Relaxed structures from a DFT study of CH2C(O)CHO adsorbed on Cu(111)

They can include metastable forms and reference structures, such as a clean host or a free molecule. Learned potentials proposed many of the starting structures, and made any amorphous part.

A slab (C3Cu64H3O2), relaxed in rev-vdW-DF2 with the first 32 atoms held:
72
Lattice="10.2041 0 0 -5.102 8.837 0 0 0 25" pbc="T T F"
Cu 1.276 0.736 6
Cu 3.826 0.736 6
Cu 6.378 0.736 6
Cu 8.929 0.736 6
Cu 0 2.946 6
Cu 2.551 2.946 6
Cu 5.102 2.946 6
Cu 7.653 2.946 6
Cu -1.276 5.155 6
Cu 1.275 5.155 6
Cu 3.826 5.155 6
Cu 6.378 5.155 6
Cu -2.551 7.364 6
Cu 0 7.364 6
Cu 2.551 7.364 6
Cu 5.102 7.364 6
Cu 0 0 8.083
Cu 2.551 0 8.083
Cu 5.102 0 8.083
Cu 7.653 0 8.083
Cu -1.276 2.209 8.083
Cu 1.275 2.209 8.083
Cu 3.826 2.209 8.083
Cu 6.378 2.209 8.083
Cu -2.551 4.418 8.083
Cu 0 4.418 8.083
Cu 2.551 4.418 8.083
Cu 5.102 4.418 8.083
Cu -3.827 6.628 8.083
Cu -1.276 6.628 8.083
Cu 1.276 6.628 8.083
Cu 3.826 6.628 8.083
Cu -0.04 1.492 10.132
Cu -1.3 3.704 10.125
Cu 6.347 3.702 10.13
Cu -2.571 5.909 10.129
Cu -0.024 5.913 10.13
Cu 2.528 5.896 10.149
Cu 5.068 5.902 10.146
Cu -3.854 8.114 10.135
Cu 3.791 8.112 10.141
Cu 2.523 1.487 10.159
Cu 5.068 1.506 10.223
Cu 7.598 1.478 10.168
Cu 1.257 3.685 10.162
Cu 3.791 3.687 10.172
Cu -1.304 8.141 10.168
Cu 1.238 8.133 10.161
Cu 1.168 0.717 12.168
Cu 8.892 0.745 12.199
Cu 2.431 2.939 12.241
Cu -0.064 2.959 12.2
Cu 7.661 2.982 12.168
Cu 5.155 3.107 12.213
Cu -1.305 5.177 12.197
Cu 1.225 5.169 12.195
Cu 3.796 5.19 12.247
Cu 6.386 5.242 12.176
Cu -2.602 7.372 12.192
Cu -0.045 7.353 12.191
Cu 2.517 7.362 12.19
Cu 5.051 7.385 12.201
Cu 3.723 0.69 12.252
Cu 6.359 0.718 12.29
O 3.443 1.917 13.875
C 4.54 2.587 14.192
C 4.552 4.006 14.25
O 5.906 0.599 14.338
C 5.798 1.856 14.428
H 3.594 4.505 14.441
H 5.432 4.495 14.673
H 6.644 2.465 14.811

A slab (C3Cu64H3O2), relaxed in rev-vdW-DF2 with the first 32 atoms held:
72
Lattice="10.2041 0 0 -5.102 8.837 0 0 0 25" pbc="T T F"
Cu 1.276 0.736 6
Cu 3.826 0.736 6
Cu 6.378 0.736 6
Cu 8.929 0.736 6
Cu 0 2.946 6
Cu 2.551 2.946 6
Cu 5.102 2.946 6
Cu 7.653 2.946 6
Cu -1.276 5.155 6
Cu 1.275 5.155 6
Cu 3.826 5.155 6
Cu 6.378 5.155 6
Cu -2.551 7.364 6
Cu 0 7.364 6
Cu 2.551 7.364 6
Cu 5.102 7.364 6
Cu 0 0 8.083
Cu 2.551 0 8.083
Cu 5.102 0 8.083
Cu 7.653 0 8.083
Cu -1.276 2.209 8.083
Cu 1.275 2.209 8.083
Cu 3.826 2.209 8.083
Cu 6.378 2.209 8.083
Cu -2.551 4.418 8.083
Cu 0 4.418 8.083
Cu 2.551 4.418 8.083
Cu 5.102 4.418 8.083
Cu -3.827 6.628 8.083
Cu -1.276 6.628 8.083
Cu 1.276 6.628 8.083
Cu 3.826 6.628 8.083
Cu -0.028 1.487 10.143
Cu 7.623 1.49 10.147
Cu -1.307 3.702 10.135
Cu -2.577 5.909 10.132
Cu -3.85 8.114 10.134
Cu -1.304 8.114 10.132
Cu 1.242 8.118 10.135
Cu 3.8 8.117 10.143
Cu 2.52 1.498 10.154
Cu 5.07 1.51 10.176
Cu 1.254 3.706 10.159
Cu 3.803 3.696 10.179
Cu 6.329 3.692 10.176
Cu -0.017 5.901 10.166
Cu 2.52 5.898 10.159
Cu 5.065 5.906 10.153
Cu 1.227 0.733 12.199
Cu 3.79 0.719 12.189
Cu 6.351 0.744 12.199
Cu 8.892 0.757 12.212
Cu -0.067 2.949 12.179
Cu 2.491 2.87 12.196
Cu 7.634 2.965 12.199
Cu -1.325 5.176 12.208
Cu 1.176 5.212 12.248
Cu 3.862 5.245 12.196
Cu 6.374 5.196 12.189
Cu -2.584 7.383 12.207
Cu -0.043 7.396 12.208
Cu 2.515 7.42 12.179
Cu 5.081 7.408 12.199
Cu 5.087 2.954 12.318
O 2.624 4.376 13.614
O 4.944 3.037 14.424
C 2.906 4.214 14.912
C 4.144 3.499 15.244
H 1.2 5.2 15.733
C 2.129 4.664 15.928
H 4.356 3.377 16.327
H 2.428 4.491 16.96

A slab (C3Cu64H3O2), relaxed in rev-vdW-DF2 with the first 32 atoms held:
72
Lattice="10.2041 0 0 -5.102 8.837 0 0 0 25" pbc="T T F"
Cu 1.276 0.736 6
Cu 3.826 0.736 6
Cu 6.378 0.736 6
Cu 8.929 0.736 6
Cu 0 2.946 6
Cu 2.551 2.946 6
Cu 5.102 2.946 6
Cu 7.653 2.946 6
Cu -1.276 5.155 6
Cu 1.275 5.155 6
Cu 3.826 5.155 6
Cu 6.378 5.155 6
Cu -2.551 7.364 6
Cu 0 7.364 6
Cu 2.551 7.364 6
Cu 5.102 7.364 6
Cu 0 0 8.083
Cu 2.551 0 8.083
Cu 5.102 0 8.083
Cu 7.653 0 8.083
Cu -1.276 2.209 8.083
Cu 1.275 2.209 8.083
Cu 3.826 2.209 8.083
Cu 6.378 2.209 8.083
Cu -2.551 4.418 8.083
Cu 0 4.418 8.083
Cu 2.551 4.418 8.083
Cu 5.102 4.418 8.083
Cu -3.827 6.628 8.083
Cu -1.276 6.628 8.083
Cu 1.276 6.628 8.083
Cu 3.826 6.628 8.083
Cu -0.027 1.477 10.144
Cu 2.522 1.48 10.138
Cu 7.614 1.485 10.129
Cu -1.304 3.698 10.132
Cu 1.248 3.699 10.139
Cu 6.338 3.696 10.139
Cu -2.571 5.927 10.138
Cu -0.02 5.917 10.135
Cu 1.235 8.126 10.13
Cu 3.802 8.112 10.14
Cu 5.058 1.512 10.173
Cu 3.806 3.707 10.181
Cu 2.552 5.895 10.177
Cu 5.078 5.909 10.191
Cu -3.849 8.09 10.21
Cu -1.327 8.107 10.17
Cu 6.463 5.145 12.135
Cu 3.781 0.749 12.208
Cu 1.238 0.771 12.198
Cu 6.33 0.766 12.202
Cu 8.863 0.794 12.184
Cu 2.479 2.938 12.178
Cu 7.644 2.946 12.172
Cu -0.03 2.957 12.205
Cu -1.248 5.147 12.172
Cu 1.233 5.168 12.203
Cu -0.024 7.389 12.198
Cu 2.454 7.401 12.181
Cu 4.96 7.455 12.214
Cu 5.045 2.94 12.287
Cu 3.741 5.169 12.304
Cu -2.521 7.369 12.382
O 4.793 4.382 13.948
C 5.962 4.947 14.173
O 5.031 7.142 14.15
C 6.1 6.419 14.261
C -2.804 7.008 14.437
H 6.738 4.332 14.657
H -2.002 6.346 14.782
H -2.799 8.004 14.888

A slab (C3Cu64H3O2), relaxed in rev-vdW-DF2 with the first 32 atoms held:
72
Lattice="10.2041 0 0 -5.102 8.837 0 0 0 25" pbc="T T F"
Cu 1.276 0.736 6
Cu 3.826 0.736 6
Cu 6.378 0.736 6
Cu 8.929 0.736 6
Cu 0 2.946 6
Cu 2.551 2.946 6
Cu 5.102 2.946 6
Cu 7.653 2.946 6
Cu -1.276 5.155 6
Cu 1.275 5.155 6
Cu 3.826 5.155 6
Cu 6.378 5.155 6
Cu -2.551 7.364 6
Cu 0 7.364 6
Cu 2.551 7.364 6
Cu 5.102 7.364 6
Cu 0 0 8.083
Cu 2.551 0 8.083
Cu 5.102 0 8.083
Cu 7.653 0 8.083
Cu -1.276 2.209 8.083
Cu 1.275 2.209 8.083
Cu 3.826 2.209 8.083
Cu 6.378 2.209 8.083
Cu -2.551 4.418 8.083
Cu 0 4.418 8.083
Cu 2.551 4.418 8.083
Cu 5.102 4.418 8.083
Cu -3.827 6.628 8.083
Cu -1.276 6.628 8.083
Cu 1.276 6.628 8.083
Cu 3.826 6.628 8.083
Cu -0.029 1.485 10.13
Cu 2.522 1.489 10.137
Cu 5.075 1.491 10.142
Cu 7.628 1.488 10.135
Cu 3.8 3.698 10.147
Cu 6.348 3.696 10.142
Cu 5.074 5.909 10.137
Cu 3.802 8.12 10.13
Cu -1.307 3.708 10.153
Cu 1.244 3.709 10.159
Cu -2.572 5.92 10.179
Cu -0.027 5.907 10.162
Cu 2.512 5.905 10.159
Cu -3.834 8.105 10.175
Cu -1.31 8.104 10.179
Cu 1.237 8.115 10.153
Cu 1.235 0.775 12.191
Cu 3.793 0.79 12.187
Cu 6.353 0.777 12.199
Cu 8.896 0.756 12.201
Cu -0.034 2.931 12.182
Cu 7.606 2.947 12.199
Cu 2.524 2.96 12.211
Cu 5.066 2.967 12.215
Cu -1.349 5.108 12.208
Cu 1.292 5.146 12.241
Cu 3.802 5.171 12.211
Cu 6.315 5.157 12.188
Cu 2.548 7.402 12.182
Cu 5.049 7.38 12.191
Cu 0.005 7.452 12.207
Cu -2.605 7.396 12.316
O -0.179 5.997 13.676
O -2.522 7.347 14.413
C -0.488 6.188 14.96
C -1.736 6.903 15.257
H 1.208 5.239 15.843
C 0.272 5.771 16.005
H -1.97 7.043 16.332
H -0.051 5.968 17.025

A slab (C3Cu64H3O2), relaxed in rev-vdW-DF2 with the first 32 atoms held:
72
Lattice="10.2041 0 0 -5.102 8.837 0 0 0 25" pbc="T T F"
Cu 1.276 0.736 6
Cu 3.826 0.736 6
Cu 6.378 0.736 6
Cu 8.929 0.736 6
Cu 0 2.946 6
Cu 2.551 2.946 6
Cu 5.102 2.946 6
Cu 7.653 2.946 6
Cu -1.276 5.155 6
Cu 1.275 5.155 6
Cu 3.826 5.155 6
Cu 6.378 5.155 6
Cu -2.551 7.364 6
Cu 0 7.364 6
Cu 2.551 7.364 6
Cu 5.102 7.364 6
Cu 0 0 8.083
Cu 2.551 0 8.083
Cu 5.102 0 8.083
Cu 7.653 0 8.083
Cu -1.276 2.209 8.083
Cu 1.275 2.209 8.083
Cu 3.826 2.209 8.083
Cu 6.378 2.209 8.083
Cu -2.551 4.418 8.083
Cu 0 4.418 8.083
Cu 2.551 4.418 8.083
Cu 5.102 4.418 8.083
Cu -3.827 6.628 8.083
Cu -1.276 6.628 8.083
Cu 1.276 6.628 8.083
Cu 3.826 6.628 8.083
Cu -0.02 1.497 10.129
Cu 7.633 1.489 10.123
Cu 3.79 3.696 10.143
Cu 6.345 3.69 10.135
Cu 5.063 5.911 10.135
Cu 1.256 8.116 10.116
Cu 3.811 8.123 10.125
Cu 2.537 1.48 10.173
Cu 5.054 1.474 10.172
Cu -1.312 3.713 10.154
Cu 1.24 3.721 10.167
Cu -2.58 5.914 10.16
Cu -0.039 5.902 10.171
Cu 2.498 5.899 10.161
Cu -3.829 8.106 10.174
Cu -1.303 8.115 10.199
Cu 1.21 0.765 12.198
Cu 6.391 0.775 12.168
Cu 8.906 0.766 12.201
Cu 7.59 2.936 12.186
Cu -0.045 2.955 12.19
Cu 2.496 2.988 12.201
Cu 5.049 2.97 12.197
Cu -1.398 5.089 12.219
Cu 6.269 5.139 12.165
Cu 3.778 5.172 12.205
Cu 0.104 7.425 12.15
Cu 2.59 7.407 12.166
Cu 5.058 7.381 12.202
Cu 3.767 0.784 12.308
Cu 1.231 5.2 12.348
Cu -2.642 7.374 12.275
O -1.657 6.409 13.841
C -0.453 6.861 14.16
O 3.89 0.321 14.275
C 0.653 5.954 14.301
C -0.266 8.301 14.362
H 0.392 4.949 14.653
H 1.562 6.37 14.746
H 0.712 8.606 14.786
